Relaxed surfaces of C3Hf4N2Ta2Re (P63/mmc)

Miller indices refer to the conventional cell with roughly a = 3.2 Å, c = 35.0 Å. A slab's termination, or an adsorbate's site, needn't be the most stable one. Unless it was free, the lattice is the bulk crystal's, which may come from another functional.

A (10-19) slab (30 C, 40 Hf, 20 N, 10 Re and 20 Ta atoms), relaxed in r2SCAN with the first 37 atoms held:
120
Lattice="3.1751 0 0 1.5876 42.8253 0 0 0 26.1269" pbc="T T F"
Ta 1.588 32.113 11.146
N 3.175 36.926 11.185
Hf 1.588 41.778 11.251
C 1.588 3.867 11.361
Re 1.588 29.338 11.427
Hf 3.175 34.756 11.894
C 1.588 39.647 11.988
Hf 1.588 1.713 12.082
Re 3.175 7.131 12.549
C 3.175 32.602 12.615
Hf 1.588 37.516 12.726
Ta 3.175 4.356 12.83
N 3.175 42.368 12.792
Ta 1.588 9.377 13.016
C 3.175 10.925 12.989
Hf 1.588 12.549 13.017
N 3.175 14.189 13.055
Hf 1.588 15.839 13.1
C 3.175 17.44 13.11
Hf 1.588 19.041 13.121
N 3.175 20.691 13.166
Hf 1.588 22.331 13.204
C 3.175 23.955 13.231
Ta 1.588 25.504 13.204
Ta 3.175 30.524 13.39
N 1.588 35.337 13.429
Hf 3.175 40.189 13.495
C 3.175 2.278 13.605
Re 3.175 27.749 13.671
Hf 1.588 33.167 14.139
C 3.175 38.058 14.232
Hf 3.175 0.124 14.326
Re 1.588 5.542 14.793
C 1.588 31.013 14.859
Hf 3.175 35.927 14.97
N 1.588 40.779 15.036
Ta 1.588 2.767 15.075
C 1.597 42.62 7.547
Hf 1.622 4.765 7.68
C 3.177 35.514 8.238
Hf 1.591 40.712 8.311
N 1.607 2.859 8.38
C 3.126 14.127 8.463
N 3.158 17.413 8.531
C 3.167 20.687 8.548
Hf 1.599 0.605 8.637
Ta 3.283 7.474 8.557
Re 2.403 10.046 8.569
Hf 1.564 15.772 8.604
Hf 1.578 19.056 8.632
N 3.168 23.877 8.628
C 3.166 27.103 8.608
Ta 1.548 12.615 8.671
Hf 1.583 22.28 8.697
Hf 1.58 25.496 8.736
Ta 1.572 28.571 8.731
Ta 3.178 33.754 9.027
C 3.207 5.376 9.098
N 1.589 38.591 9.052
Hf 1.589 36.4 9.36
Re 3.161 30.506 9.682
C 3.178 41.233 9.707
Hf 3.193 3.209 9.816
Re 1.488 8.563 10.4
C 1.589 34.222 10.377
Hf 3.176 39.02 10.397
N 3.178 1.123 10.567
Ta 1.629 5.832 10.595
N 1.58 15.806 10.741
Ta 3.23 11.032 10.805
C 1.598 12.572 10.789
Hf 3.166 14.161 10.814
C 1.582 19.052 10.813
N 1.583 22.298 10.835
Hf 3.167 17.455 10.863
Hf 3.171 20.637 10.893
C 1.584 25.548 10.95
Ta 3.156 27.081 10.935
Hf 3.175 23.95 10.972
Ta 3.181 7.799 15.294
C 1.588 9.335 15.275
Hf 3.174 10.935 15.251
Hf 3.179 14.248 15.329
N 1.59 12.586 15.388
C 1.593 15.835 15.409
Hf 3.183 17.432 15.358
Hf 3.188 20.733 15.409
C 1.581 22.326 15.435
Ta 3.12 23.877 15.414
N 1.597 19.085 15.481
Ta 1.527 29.055 15.69
N 3.169 33.774 15.713
Re 1.804 26.35 15.802
Hf 1.587 38.631 15.778
C 1.587 0.651 15.864
Hf 3.155 31.624 16.398
Re 3.184 4.376 16.544
C 1.586 36.447 16.536
Hf 3.175 41.276 16.845
Ta 3.174 1.099 17.195
C 3.134 29.524 17.176
N 3.174 39.026 17.201
Hf 1.578 34.21 17.25
Ta 1.596 6.309 17.498
Hf 1.591 9.388 17.487
Hf 1.591 12.607 17.525
Ta 1.631 22.291 17.547
C 3.18 7.779 17.614
N 3.18 11.008 17.594
Hf 1.597 15.834 17.589
Hf 1.613 19.126 17.616
Re 3.98 24.912 17.627
C 3.183 14.202 17.674
N 3.192 17.482 17.69
C 3.227 20.78 17.757
Ta 3.029 27.436 17.766
N 1.564 32.136 17.843
Hf 3.173 37.087 17.908
C 1.587 42.153 17.97
Hf 1.548 30.181 18.591

A (10-19) slab (30 C, 40 Hf, 20 N, 10 Re and 20 Ta atoms), relaxed in r2SCAN with the first 43 atoms held:
120
Lattice="3.1751 0 0 1.5876 42.8253 0 0 0 25.7535" pbc="T T F"
Re 1.588 26.16 10.866
Hf 3.175 31.578 11.333
C 1.588 36.469 11.427
Hf 3.175 41.36 11.521
Re 3.175 3.953 11.988
C 3.175 29.424 12.054
Hf 1.588 34.338 12.165
N 3.175 39.19 12.231
Ta 3.175 1.178 12.269
C 3.175 7.747 12.428
Ta 1.588 6.199 12.455
Hf 1.588 9.371 12.455
N 3.175 11.011 12.494
Hf 1.588 12.661 12.539
C 3.175 14.262 12.549
Hf 1.588 15.863 12.56
N 3.175 17.513 12.605
Hf 1.588 19.153 12.643
Ta 1.588 22.326 12.643
C 3.175 20.777 12.67
Ta 3.175 27.346 12.829
N 1.588 32.159 12.868
Hf 3.175 37.011 12.934
C 1.588 41.925 13.044
Re 3.175 24.571 13.11
Hf 1.588 29.989 13.578
C 3.175 34.88 13.671
Hf 1.588 39.771 13.765
Re 1.588 2.364 14.232
C 1.588 27.835 14.298
Hf 3.175 32.749 14.409
N 1.588 37.601 14.475
Ta 3.175 42.414 14.514
Ta 3.175 4.61 14.699
C 1.588 6.158 14.672
Hf 3.175 7.782 14.7
N 1.588 9.422 14.738
Hf 3.175 11.072 14.783
C 1.588 12.673 14.793
Hf 3.175 14.274 14.804
N 1.588 15.924 14.849
Hf 3.175 17.564 14.887
Ta 3.175 20.737 14.888
C 3.175 32.354 7.689
Hf 1.588 37.402 7.735
C 3.175 10.939 7.896
N 3.175 42.22 7.922
Ta 3.175 4.277 8.028
Re 3.175 6.999 7.95
Hf 1.588 12.582 8.033
N 3.175 14.228 7.958
C 3.175 17.509 7.98
Ta 1.588 9.393 8.094
Hf 1.588 15.874 8.062
Hf 1.588 19.102 8.135
N 3.175 20.704 8.071
C 3.175 23.931 8.06
Hf 1.588 22.324 8.18
Ta 1.588 25.405 8.165
Hf 3.175 40.284 8.417
Ta 3.175 30.587 8.468
N 1.588 35.473 8.455
C 3.175 2.386 8.707
Hf 1.588 33.242 8.814
Hf 3.175 0.14 8.999
Re 3.175 27.34 9.116
C 3.175 38.04 9.12
Re 1.588 5.466 9.647
C 1.588 31.044 9.804
Hf 3.175 35.884 9.881
N 1.588 40.761 9.948
Ta 1.588 2.707 10.077
C 1.588 9.386 10.215
Hf 3.175 10.984 10.227
N 1.588 12.622 10.177
C 1.588 15.872 10.247
Ta 3.175 7.877 10.261
Hf 3.175 14.274 10.29
Hf 3.175 17.454 10.321
N 1.588 19.119 10.278
Hf 3.175 20.77 10.409
C 1.588 22.369 10.394
Ta 3.175 23.916 10.374
Ta 1.588 28.938 10.611
N 3.175 33.75 10.604
Hf 1.588 38.605 10.634
C 1.588 0.673 10.775
C 1.588 19.185 14.894
Ta 1.588 25.833 15.037
N 3.175 30.567 15.087
Hf 1.588 35.425 15.259
C 3.175 40.339 15.298
Re 1.588 23.09 15.455
Hf 3.175 28.473 15.822
Re 3.175 1.215 15.977
C 1.588 33.286 15.959
Hf 3.175 38.198 16
C 3.175 26.308 16.555
Ta 1.588 40.686 16.666
N 3.175 36.097 16.762
Ta 1.588 3.15 16.932
Hf 1.588 6.217 16.893
Hf 1.588 9.441 16.934
C 3.175 4.615 17.033
N 3.175 7.841 17.015
Hf 1.588 12.668 17.003
Hf 1.588 15.959 17.036
Ta 1.588 19.149 17.013
Hf 1.588 31.067 16.982
C 3.175 11.03 17.103
N 3.175 14.312 17.119
Ta 3.175 24.252 17.13
C 3.175 17.6 17.2
Re 3.175 21.537 17.213
N 1.588 28.828 17.261
C 1.588 38.753 17.444
Hf 3.175 33.763 17.487
Hf 1.588 26.945 17.979
C 3.175 31.817 18.095
Hf 1.588 36.699 18.143

A (0001) slab (12 C, 16 Hf, 8 N, 4 Re and 8 Ta atoms), relaxed in r2SCAN with the first 34 atoms held:
48
Lattice="3.1751 0 0 0 5.4995 0 0 0 47.8483" pbc="T T F"
Hf 0 0 12.192
Hf 1.588 2.75 12.192
N 1.588 0.917 13.552
N 0 3.666 13.552
Hf 0 1.833 14.925
Hf 1.588 4.583 14.925
C 0 0 16.238
C 1.588 2.75 16.238
Hf 1.588 0.917 17.551
Hf 0 3.666 17.551
N 0 1.833 18.923
N 1.588 4.583 18.923
Hf 0 0 20.283
Hf 1.588 2.75 20.283
C 1.588 0.917 21.625
C 0 3.666 21.625
Ta 0 1.833 22.873
Ta 1.588 4.583 22.873
Re 0 0 24.975
Re 1.588 2.75 24.975
Ta 0 1.833 27.078
Ta 1.588 4.583 27.078
C 1.588 0.917 28.326
C 0 3.666 28.326
Hf 0 0 29.667
Hf 1.588 2.75 29.667
N 0 1.833 31.028
N 1.588 4.583 31.028
Hf 1.588 0.917 32.4
Hf 0 3.666 32.4
C 0 0 33.713
C 1.588 2.75 33.713
Hf 0 1.833 35.026
Hf 1.588 4.583 35.026
Re 0 0.321 7.513
Re 1.588 3.949 7.5
Ta 1.588 0.863 9.616
Ta 0 3.618 9.626
C 0 1.816 10.883
C 1.588 4.587 10.881
N 1.588 0.916 36.371
N 0 3.666 36.371
Hf 1.588 2.749 37.762
Hf 0 5.499 37.762
C 0 1.832 39.097
C 1.588 4.582 39.097
Ta 1.588 0.916 40.252
Ta 0 3.666 40.252

A (10-17) slab (30 C, 40 Hf, 20 N, 10 Re and 20 Ta atoms), relaxed in r2SCAN with the first 43 atoms held:
120
Lattice="3.1751 0 0 1.5876 39.9005 0 0 0 26.6631" pbc="T T F"
Hf 1.588 13.715 11.293
C 1.588 28.991 11.335
N 3.175 12.071 11.434
Hf 1.588 36.629 11.356
Hf 1.588 10.437 11.581
Re 3.175 5.001 11.726
C 3.175 8.82 11.736
N 3.175 31.8 11.835
Ta 1.588 7.285 11.937
Hf 3.175 39.465 11.871
Ta 3.175 2.275 12.317
Ta 1.588 27.014 12.339
C 1.588 34.595 12.328
Ta 3.175 22.004 12.719
Hf 3.175 29.724 12.785
N 3.175 37.389 12.82
C 1.588 20.469 12.92
Re 1.588 24.288 12.93
Hf 3.175 18.851 13.075
N 1.588 17.217 13.222
C 3.175 0.297 13.321
Hf 1.588 32.56 13.3
Hf 3.175 15.573 13.363
C 1.588 13.981 13.532
Hf 3.175 12.389 13.702
C 3.175 27.665 13.743
N 1.588 10.745 13.843
Hf 3.175 35.302 13.764
Hf 3.175 9.111 13.989
Re 1.588 3.674 14.134
C 1.588 7.493 14.145
N 1.588 30.474 14.244
Ta 3.175 5.958 14.346
Hf 1.588 38.138 14.28
Ta 1.588 0.948 14.726
Ta 3.175 25.687 14.747
C 3.175 33.268 14.737
Ta 1.588 20.677 15.127
Hf 1.588 28.398 15.194
N 1.588 36.062 15.229
C 3.175 19.142 15.328
Re 3.175 22.961 15.339
Hf 1.588 17.525 15.484
C 1.588 37.148 7.634
Ta 1.588 29.529 7.754
Ta 3.175 5.052 7.943
C 1.588 22.994 7.904
Ta 3.175 24.487 8.005
Hf 3.175 32.293 8.009
N 1.588 0.159 8.238
Hf 3.175 21.423 8.229
N 1.588 19.807 8.33
Hf 1.588 35.276 8.388
C 3.175 3.181 8.65
C 1.588 16.655 8.634
Hf 3.175 18.245 8.599
Hf 3.175 38.031 8.68
Hf 3.175 15.054 8.907
C 3.175 30.264 8.927
N 1.588 13.421 8.99
Re 1.588 26.335 9.037
Hf 3.175 0.886 9.208
C 1.588 10.183 9.274
Hf 3.175 11.81 9.261
N 1.588 33.021 9.394
Re 1.588 6.254 9.5
Ta 3.175 8.692 9.6
C 3.175 35.903 9.899
Ta 1.588 3.539 9.98
Ta 3.175 28.31 9.998
Ta 1.588 23.216 10.18
C 3.175 21.714 10.442
Hf 1.588 31.015 10.369
N 1.588 38.747 10.485
N 3.175 18.522 10.728
Hf 1.588 20.172 10.665
Hf 3.175 33.878 10.801
C 1.588 1.644 10.947
Re 3.175 25.308 10.942
Hf 1.588 16.883 10.975
C 3.175 15.301 11.075
N 3.175 15.903 15.714
C 3.175 38.872 15.735
Hf 1.588 14.249 15.771
Hf 3.175 31.251 15.783
Re 3.175 2.728 16.041
C 3.175 12.669 15.999
Hf 1.588 11.09 16.105
C 1.588 26.342 16.16
Hf 1.588 33.996 16.222
N 3.175 9.457 16.341
Hf 1.588 7.82 16.408
C 3.175 6.282 16.632
N 3.175 29.184 16.678
Hf 3.175 36.828 16.693
Ta 1.588 4.794 16.894
Ta 1.588 24.459 17.172
C 1.588 31.976 17.233
Ta 1.588 39.419 17.169
Ta 3.175 19.344 17.426
Re 1.588 21.655 17.367
N 3.175 34.762 17.685
Re 1.588 1.721 17.831
Hf 3.175 16.182 17.836
C 1.588 17.814 17.784
Hf 3.175 27.073 17.916
N 1.588 14.561 18.088
Hf 1.588 29.8 18.145
C 1.588 37.472 18.081
Hf 3.175 12.924 18.171
C 3.175 24.93 18.331
C 1.588 11.328 18.441
Hf 3.175 9.738 18.476
Hf 3.175 32.708 18.618
N 1.588 8.177 18.739
Hf 3.175 6.565 18.847
N 1.588 27.954 18.874
Ta 3.175 3.49 19.028
Hf 1.588 35.574 19.001
C 1.588 4.99 19.164

A (10-12) slab (24 C, 32 Hf, 16 N, 8 Re and 16 Ta atoms), relaxed in r2SCAN with the first 36 atoms held:
96
Lattice="3.1751 0 0 0 35.3808 0 0 0 25.8653" pbc="T T F"
Hf 0 12.412 10.946
Hf 1.588 30.102 10.946
N 0 1.513 11.086
Ta 0 27.402 11.449
C 1.588 21.872 11.506
C 1.588 10.944 11.643
C 0 16.408 11.574
C 1.588 34.099 11.574
Ta 0 5.415 11.7
N 0 31.303 12.063
Hf 1.588 2.714 12.203
Hf 0 20.405 12.203
Hf 1.588 14.969 12.276
Ta 0 9.569 12.354
C 1.588 28.492 12.548
Hf 0 35.253 12.684
Re 1.588 7.349 12.933
N 1.588 18.918 12.897
Re 0 25.04 12.933
N 0 13.471 12.968
Hf 1.588 32.517 13.181
C 0 3.897 13.317
Ta 1.588 22.82 13.511
Hf 0 17.42 13.589
Hf 1.588 11.984 13.662
Hf 0 29.675 13.662
N 1.588 1.085 13.803
C 0 21.445 14.223
Ta 1.588 26.974 14.165
C 1.588 15.981 14.291
C 0 33.671 14.291
Ta 1.588 4.987 14.417
C 0 10.517 14.359
N 1.588 30.876 14.779
Hf 0 2.287 14.92
Hf 1.588 19.977 14.92
N 0 14.044 7.741
Hf 1.588 33.275 7.787
C 0 5.119 8.146
Hf 1.588 12.886 8.241
Hf 0 18.324 8.217
Ta 1.588 23.606 8.228
Hf 0 30.515 8.248
N 1.588 2.035 8.61
C 0 22.183 8.635
Re 0 25.656 8.732
C 0 34.414 8.731
C 1.588 16.928 8.772
Ta 1.588 27.814 8.851
C 0 11.229 8.954
Ta 1.588 5.943 9.083
Hf 0 3.168 9.211
Hf 0 15.384 9.345
N 1.588 31.713 9.312
Hf 1.588 20.815 9.426
Ta 1.588 10.028 9.705
Hf 1.588 0.395 9.779
C 0 28.966 9.839
N 0 19.286 10.123
N 1.588 13.862 10.192
Re 0 7.792 10.449
Hf 0 32.932 10.448
C 1.588 4.386 10.612
Ta 0 23.113 10.716
Re 1.588 25.307 10.787
Hf 1.588 17.847 10.88
Hf 0 14.542 14.985
Re 0 7.082 15.079
Ta 1.588 9.276 15.149
C 0 28.003 15.253
Re 1.588 24.597 15.417
Hf 1.588 34.837 15.417
N 1.588 13.103 15.743
N 0 18.527 15.673
C 1.588 3.423 16.027
Hf 0 31.994 16.086
Ta 0 22.361 16.16
Hf 0 11.574 16.44
Hf 1.588 17.004 16.52
N 0 0.676 16.553
Hf 1.588 29.221 16.654
Ta 0 26.446 16.782
C 1.588 21.16 16.912
Ta 0 4.575 17.014
Re 1.588 6.733 17.134
C 0 15.461 17.093
C 1.588 33.356 17.134
C 1.588 10.206 17.23
N 0 30.354 17.255
Hf 1.588 1.874 17.617
Ta 0 8.783 17.638
Hf 1.588 14.065 17.648
Hf 0 19.503 17.625
C 1.588 27.269 17.72
N 1.588 18.345 18.125
Hf 0 34.495 18.078
